Relaxed structures from a DFT study of SiH3(NEt2) adsorbed on bare NiSi(010), in the setting Pnma, whose b is the shortest axis

They can include metastable forms and reference structures, such as a clean host or a free molecule. Learned potentials proposed many of the starting structures, and made any amorphous part.

A slab (C4H13NNi40Si41), relaxed in r2SCAN+rVV10 with the first 32 atoms held:
99
Lattice="10.1792 0 0 0 11.0949 0 0 0 28" pbc="T T F"
Si 4.181 0.468 5
Si 9.271 0.468 5
Si 1.636 2.305 5
Si 6.726 2.305 5
Ni 5.048 3.819 5
Ni 10.138 3.819 5
Ni 2.503 4.502 5
Ni 7.593 4.502 5
Si 4.181 6.016 5
Si 9.271 6.016 5
Si 1.636 7.853 5
Si 6.726 7.853 5
Ni 5.048 9.367 5
Ni 10.138 9.367 5
Ni 2.503 10.049 5
Ni 7.593 10.049 5
Ni 2.586 1.046 6.674
Ni 7.676 1.046 6.674
Ni 0.041 1.728 6.674
Ni 5.131 1.728 6.674
Si 3.453 3.242 6.674
Si 8.543 3.242 6.674
Si 0.908 5.079 6.674
Si 5.998 5.079 6.674
Ni 2.586 6.593 6.674
Ni 7.676 6.593 6.674
Ni 0.041 7.276 6.674
Ni 5.131 7.276 6.674
Si 3.453 8.79 6.674
Si 8.543 8.79 6.674
Si 0.908 10.627 6.674
Si 5.998 10.627 6.674
Si 4.142 5.859 8.207
Si 9.28 5.859 8.209
Si 1.655 7.973 8.231
Si 6.737 8.028 8.186
Ni 10.116 9.447 8.333
Ni 5.017 9.47 8.348
Si 4.159 0.564 8.415
Si 9.269 0.564 8.42
Si 1.612 2.202 8.42
Si 6.708 2.225 8.412
Ni 5.018 3.739 8.39
Ni 10.12 3.728 8.373
Ni 2.454 4.397 8.391
Ni 7.569 4.417 8.358
Ni 2.482 10.124 8.373
Ni 7.577 10.152 8.368
Ni 7.678 6.633 9.642
Ni 0.043 7.264 9.647
Ni 5.135 7.275 9.594
Ni 2.586 6.588 9.764
Si 5.988 5.177 9.902
Si 3.434 8.724 9.924
Si 8.533 8.741 9.915
Si 0.873 5.145 9.963
Ni 2.527 1.054 10.229
Ni 7.635 1.114 10.22
Ni 5.078 1.698 10.221
Si 3.404 3.306 10.225
Si 8.621 3.35 10.195
Si 0.896 10.524 10.158
Si 6.042 10.56 10.156
Ni 10.162 1.656 10.274
Ni 7.567 4.926 11.514
Si 4.339 6.434 11.548
Ni 5.018 8.927 11.525
Si 4.157 0.02 11.596
Si 6.672 2.747 11.607
Ni 4.966 4.176 11.555
Si 9.287 6.492 11.571
Si 6.828 7.485 11.606
Si 1.738 7.554 11.642
Ni 10.08 8.928 11.564
Ni 2.43 9.739 11.596
Ni 7.515 9.698 11.611
Si 9.198 0.037 11.667
Si 1.548 2.578 11.685
Ni 10.12 4.256 11.803
Ni 2.434 5.066 11.799
H 9.791 3.908 13.31
H 2.778 4.966 13.347
H 3.866 2.921 13.402
N 1.819 2.542 13.63
Si 1.248 4.326 13.581
H 1.535 10.882 13.608
H 3.489 1.295 13.922
H 10.079 1.735 13.875
C 3.231 2.345 14.08
C 0.854 1.684 14.405
C 1.282 0.241 14.572
H 1.044 4.788 14.977
H 0.445 10.767 14.98
H 2.133 0.126 15.243
H 0.705 2.155 15.383
C 3.484 2.764 15.514
H 4.536 2.594 15.745
H 3.278 3.826 15.665
H 2.889 2.193 16.228

A slab (C4H13NNi40Si41), relaxed in r2SCAN+rVV10 with the first 32 atoms held:
99
Lattice="10.1792 0 0 0 11.0949 0 0 0 28" pbc="T T F"
Si 4.181 0.468 5
Si 9.271 0.468 5
Si 1.636 2.305 5
Si 6.726 2.305 5
Ni 5.048 3.819 5
Ni 10.138 3.819 5
Ni 2.503 4.502 5
Ni 7.593 4.502 5
Si 4.181 6.016 5
Si 9.271 6.016 5
Si 1.636 7.853 5
Si 6.726 7.853 5
Ni 5.048 9.367 5
Ni 10.138 9.367 5
Ni 2.503 10.049 5
Ni 7.593 10.049 5
Ni 2.586 1.046 6.674
Ni 7.676 1.046 6.674
Ni 0.041 1.728 6.674
Ni 5.131 1.728 6.674
Si 3.453 3.242 6.674
Si 8.543 3.242 6.674
Si 0.908 5.079 6.674
Si 5.998 5.079 6.674
Ni 2.586 6.593 6.674
Ni 7.676 6.593 6.674
Ni 0.041 7.276 6.674
Ni 5.131 7.276 6.674
Si 3.453 8.79 6.674
Si 8.543 8.79 6.674
Si 0.908 10.627 6.674
Si 5.998 10.627 6.674
Si 9.28 5.822 8.185
Si 4.158 5.851 8.199
Si 1.655 8.018 8.201
Si 6.703 8.034 8.179
Ni 10.132 3.715 8.344
Si 9.254 0.545 8.374
Si 1.651 2.204 8.424
Si 6.703 2.207 8.419
Ni 5.016 3.717 8.395
Ni 2.462 4.392 8.379
Ni 7.556 4.394 8.369
Ni 5.002 9.479 8.356
Ni 10.117 9.467 8.372
Ni 2.494 10.155 8.374
Ni 7.566 10.151 8.388
Si 4.178 0.601 8.459
Ni 7.665 6.611 9.562
Ni 0.055 7.234 9.589
Ni 5.111 7.262 9.633
Ni 2.568 6.602 9.669
Si 5.953 5.167 9.889
Si 3.414 8.717 9.928
Si 8.524 8.672 9.877
Si 0.862 5.102 9.974
Ni 0.026 1.686 10.094
Ni 7.659 1.099 10.207
Si 3.443 3.282 10.209
Si 8.625 3.336 10.165
Si 0.963 10.563 10.184
Si 6.018 10.577 10.164
Ni 2.55 1.101 10.284
Ni 5.119 1.677 10.338
Ni 7.549 4.989 11.436
Ni 2.469 4.875 11.543
Si 9.34 6.452 11.527
Ni 10.101 8.901 11.48
Ni 5.024 8.951 11.506
Si 9.22 11.091 11.535
Ni 5.024 4.123 11.582
Si 4.277 6.346 11.578
Si 6.786 7.415 11.558
Si 1.757 7.477 11.622
Ni 7.515 9.643 11.557
Ni 2.441 9.7 11.628
Si 4.144 0.031 11.691
Si 6.828 2.735 11.711
Ni 10.052 4.178 11.784
Si 1.619 2.658 11.864
H 9.607 0.8 12.908
Si 9.664 2.488 13.231
H 7.341 0.318 13.273
H 9.709 4.148 13.345
N 7.668 2.39 13.438
H 7.582 4.453 13.828
C 7.153 1.1 14.015
H 5.196 3.584 13.952
H 6.065 1.186 14.076
C 7.331 3.535 14.369
H 10.028 2.304 14.659
C 5.882 3.599 14.811
H 7.995 3.474 15.235
H 8.796 0.47 15.29
H 5.722 4.545 15.33
C 7.73 0.687 15.353
H 5.6 2.79 15.485
H 7.224 10.869 15.67
H 7.579 1.44 16.128

A slab (C4H13NNi40Si41), relaxed in r2SCAN+rVV10 with the first 32 atoms held:
99
Lattice="10.1792 0 0 0 11.0949 0 0 0 28" pbc="T T F"
Si 4.181 0.468 5
Si 9.271 0.468 5
Si 1.636 2.305 5
Si 6.726 2.305 5
Ni 5.048 3.819 5
Ni 10.138 3.819 5
Ni 2.503 4.502 5
Ni 7.593 4.502 5
Si 4.181 6.016 5
Si 9.271 6.016 5
Si 1.636 7.853 5
Si 6.726 7.853 5
Ni 5.048 9.367 5
Ni 10.138 9.367 5
Ni 2.503 10.049 5
Ni 7.593 10.049 5
Ni 2.586 1.046 6.674
Ni 7.676 1.046 6.674
Ni 0.041 1.728 6.674
Ni 5.131 1.728 6.674
Si 3.453 3.242 6.674
Si 8.543 3.242 6.674
Si 0.908 5.079 6.674
Si 5.998 5.079 6.674
Ni 2.586 6.593 6.674
Ni 7.676 6.593 6.674
Ni 0.041 7.276 6.674
Ni 5.131 7.276 6.674
Si 3.453 8.79 6.674
Si 8.543 8.79 6.674
Si 0.908 10.627 6.674
Si 5.998 10.627 6.674
Si 4.164 0.478 8.341
Si 6.732 2.295 8.344
Ni 5.042 3.795 8.341
Ni 7.583 4.489 8.339
Si 4.179 5.964 8.302
Si 9.26 6.001 8.313
Si 1.627 7.905 8.295
Si 6.724 7.887 8.307
Ni 5.021 9.374 8.332
Ni 2.493 10.077 8.324
Ni 7.599 10.074 8.345
Si 9.269 0.511 8.378
Si 1.618 2.271 8.38
Ni 10.124 3.799 8.371
Ni 2.487 4.468 8.371
Ni 10.125 9.405 8.38
Ni 2.578 6.609 9.898
Ni 7.683 6.612 9.941
Ni 5.112 7.261 9.914
Ni 5.134 1.707 10.018
Si 8.53 3.231 10.045
Si 5.997 5.113 9.991
Si 0.884 5.156 9.966
Ni 0.036 7.323 9.954
Si 3.395 8.765 10.018
Si 8.514 8.772 10.025
Si 0.98 10.637 10.027
Si 6.033 10.59 9.987
Ni 2.605 1.061 10.118
Ni 7.644 1.072 10.07
Si 3.47 3.23 10.056
Ni 0.027 1.676 10.157
Si 4.277 0.252 11.543
Ni 10.097 3.915 11.483
Ni 2.449 4.57 11.488
Ni 7.573 4.593 11.537
Ni 5.031 9.254 11.493
Si 6.701 2.482 11.645
Ni 4.995 3.915 11.555
Si 4.185 6.05 11.622
Ni 10.16 9.419 11.581
Ni 7.489 9.923 11.564
Si 9.092 0.396 11.744
Si 1.605 2.432 11.698
Si 9.336 6.037 11.671
Si 1.636 7.744 11.669
Si 6.727 7.754 11.675
Ni 2.49 9.935 11.75
H 8.97 0.994 13.123
Si 1.002 10.837 13.186
H 2.53 10.264 13.327
N 1.486 1.605 13.472
H 3.54 1.145 13.596
H 9.801 2.606 13.574
H 3.316 3.663 13.953
C 0.495 2.473 14.218
C 2.782 1.58 14.256
H 0.958 3.457 14.3
H 0.564 10.468 14.556
C 3.287 2.92 14.755
H 2.657 0.881 15.088
H 4.312 2.779 15.105
H 9.632 1.07 15.511
C 0.06 1.971 15.581
H 2.701 3.318 15.583
H 9.632 2.749 16.045
H 0.904 1.769 16.242

A slab (C4H13NNi40Si41), relaxed in rev-vdW-DF2 with the first 32 atoms held:
99
Lattice="10.2708 0 0 0 11.1947 0 0 0 28.252" pbc="T T F"
Si 4.219 0.472 5.045
Si 9.354 0.472 5.045
Si 1.651 2.326 5.045
Si 6.787 2.326 5.045
Ni 5.093 3.853 5.045
Ni 10.229 3.853 5.045
Ni 2.526 4.543 5.045
Ni 7.661 4.543 5.045
Si 4.219 6.07 5.045
Si 9.354 6.07 5.045
Si 1.651 7.924 5.045
Si 6.787 7.924 5.045
Ni 5.093 9.451 5.045
Ni 10.229 9.451 5.045
Ni 2.526 10.139 5.045
Ni 7.661 10.139 5.045
Ni 2.609 1.055 6.734
Ni 7.745 1.055 6.734
Ni 0.041 1.744 6.734
Ni 5.177 1.744 6.734
Si 3.484 3.271 6.734
Si 8.62 3.271 6.734
Si 0.916 5.125 6.734
Si 6.052 5.125 6.734
Ni 2.609 6.652 6.734
Ni 7.745 6.652 6.734
Ni 0.041 7.341 6.734
Ni 5.177 7.341 6.734
Si 3.484 8.869 6.734
Si 8.62 8.869 6.734
Si 0.916 10.723 6.734
Si 6.052 10.723 6.734
Si 4.167 5.924 8.289
Si 9.351 5.926 8.29
Si 1.658 8.032 8.312
Si 6.787 8.086 8.266
Ni 10.208 3.77 8.441
Ni 7.636 4.458 8.428
Ni 10.207 9.532 8.404
Ni 5.062 9.553 8.418
Ni 2.502 10.207 8.441
Ni 7.641 10.237 8.435
Si 4.182 0.568 8.485
Si 9.337 0.569 8.489
Si 1.611 2.221 8.49
Si 6.753 2.245 8.482
Ni 5.059 3.779 8.456
Ni 2.475 4.434 8.465
Ni 5.18 7.333 9.7
Ni 7.742 6.7 9.756
Ni 0.037 7.327 9.752
Ni 2.608 6.652 9.87
Si 0.889 5.187 10.047
Si 6.053 5.211 9.986
Si 3.476 8.806 10.003
Si 8.617 8.831 9.993
Si 0.907 10.618 10.239
Si 6.093 10.659 10.234
Ni 2.55 1.058 10.301
Ni 7.702 1.121 10.295
Ni 5.122 1.715 10.296
Ni 10.25 1.674 10.349
Si 3.444 3.339 10.31
Si 8.694 3.374 10.27
Ni 7.639 4.932 11.616
Ni 5.064 9.034 11.627
Si 4.191 0.044 11.702
Si 6.73 2.736 11.725
Ni 5.022 4.197 11.653
Si 4.386 6.461 11.667
Si 9.372 6.514 11.687
Si 6.901 7.598 11.73
Ni 10.168 9.034 11.664
Ni 2.459 9.835 11.685
Ni 7.589 9.815 11.698
Si 9.279 0.068 11.774
Si 1.563 2.584 11.765
Si 1.746 7.641 11.76
Ni 10.213 4.269 11.889
Ni 2.457 5.097 11.9
H 9.882 3.902 13.407
H 3.882 2.95 13.506
H 2.792 4.999 13.467
N 1.828 2.558 13.744
Si 1.251 4.353 13.689
H 1.525 10.978 13.708
H 3.51 1.305 14.018
H 10.169 1.752 13.981
C 3.246 2.361 14.188
C 0.86 1.696 14.516
C 1.28 0.245 14.68
H 1.03 4.82 15.092
H 0.438 10.873 15.101
H 2.143 0.122 15.349
H 0.708 2.166 15.503
C 3.511 2.77 15.629
H 3.302 3.838 15.793
H 4.574 2.601 15.851
H 2.921 2.187 16.349

A slab (C4H13NNi40Si41), relaxed in vdW-DF2 with the first 32 atoms held:
99
Lattice="10.5823 0 0 0 11.5342 0 0 0 29.1088" pbc="T T F"
Si 4.347 0.486 5.198
Si 9.638 0.486 5.198
Si 1.701 2.396 5.198
Si 6.992 2.396 5.198
Ni 5.248 3.97 5.198
Ni 10.54 3.97 5.198
Ni 2.602 4.68 5.198
Ni 7.894 4.68 5.198
Si 4.347 6.254 5.198
Si 9.638 6.254 5.198
Si 1.701 8.164 5.198
Si 6.992 8.164 5.198
Ni 5.248 9.738 5.198
Ni 10.54 9.738 5.198
Ni 2.602 10.447 5.198
Ni 7.894 10.447 5.198
Ni 2.688 1.087 6.938
Ni 7.98 1.087 6.938
Ni 0.043 1.796 6.938
Ni 5.334 1.796 6.938
Si 3.59 3.37 6.938
Si 8.881 3.37 6.938
Si 0.944 5.28 6.938
Si 6.236 5.28 6.938
Ni 2.688 6.854 6.938
Ni 7.98 6.854 6.938
Ni 0.043 7.564 6.938
Ni 5.334 7.564 6.938
Si 3.59 9.138 6.938
Si 8.881 9.138 6.938
Si 0.944 11.048 6.938
Si 6.236 11.048 6.938
Si 6.957 2.413 8.648
Si 4.275 6.201 8.62
Si 9.619 6.197 8.619
Si 1.678 8.189 8.641
Si 6.965 8.228 8.594
Si 4.301 0.487 8.658
Si 9.62 0.501 8.676
Si 1.654 2.383 8.676
Ni 5.238 3.988 8.665
Ni 10.55 3.978 8.666
Ni 2.586 4.615 8.697
Ni 7.903 4.638 8.664
Ni 5.247 9.788 8.66
Ni 10.545 9.785 8.654
Ni 2.606 10.424 8.667
Ni 7.9 10.45 8.653
Si 6.271 5.33 10.339
Ni 7.94 6.913 10.272
Ni 0.01 7.53 10.28
Ni 5.31 7.516 10.252
Si 8.895 9.096 10.344
Ni 7.955 1.163 10.41
Ni 5.299 1.759 10.405
Si 0.934 5.326 10.414
Ni 2.652 6.878 10.398
Si 3.603 9.066 10.359
Si 0.956 11.054 10.417
Si 6.279 11.093 10.402
Ni 2.65 1.123 10.457
Ni 0.007 1.735 10.522
Si 3.584 3.351 10.482
Si 8.964 3.374 10.453
Ni 5.245 4.051 11.898
Ni 7.887 4.73 11.898
Ni 5.25 9.682 11.88
Ni 10.495 9.691 11.918
Ni 7.851 10.345 11.924
Ni 2.586 10.368 11.902
Si 4.358 0.271 11.996
Si 4.41 6.211 12.018
Si 9.546 6.348 12.045
Si 9.555 0.289 12.078
Si 1.664 2.498 12.067
Si 6.975 2.567 12.064
Ni 2.557 4.722 12.099
Si 1.692 8.242 12.085
Si 7.003 8.185 12.059
Ni 10.533 4.171 12.188
H 10.186 3.733 13.7
H 2.577 4.986 13.818
H 3.885 2.94 14.081
Si 1.197 4.232 14.08
N 1.828 2.473 14.234
H 1.607 11.2 14.263
H 10.5 1.599 14.47
H 3.563 1.306 14.623
C 3.256 2.345 14.742
C 0.864 1.582 15.013
C 1.322 0.131 15.21
H 0.865 4.762 15.428
H 0.488 11.09 15.616
H 2.16 0.046 15.903
H 0.684 2.051 15.987
C 3.463 2.805 16.194
H 3.208 3.859 16.324
H 4.519 2.686 16.447
H 2.88 2.219 16.906
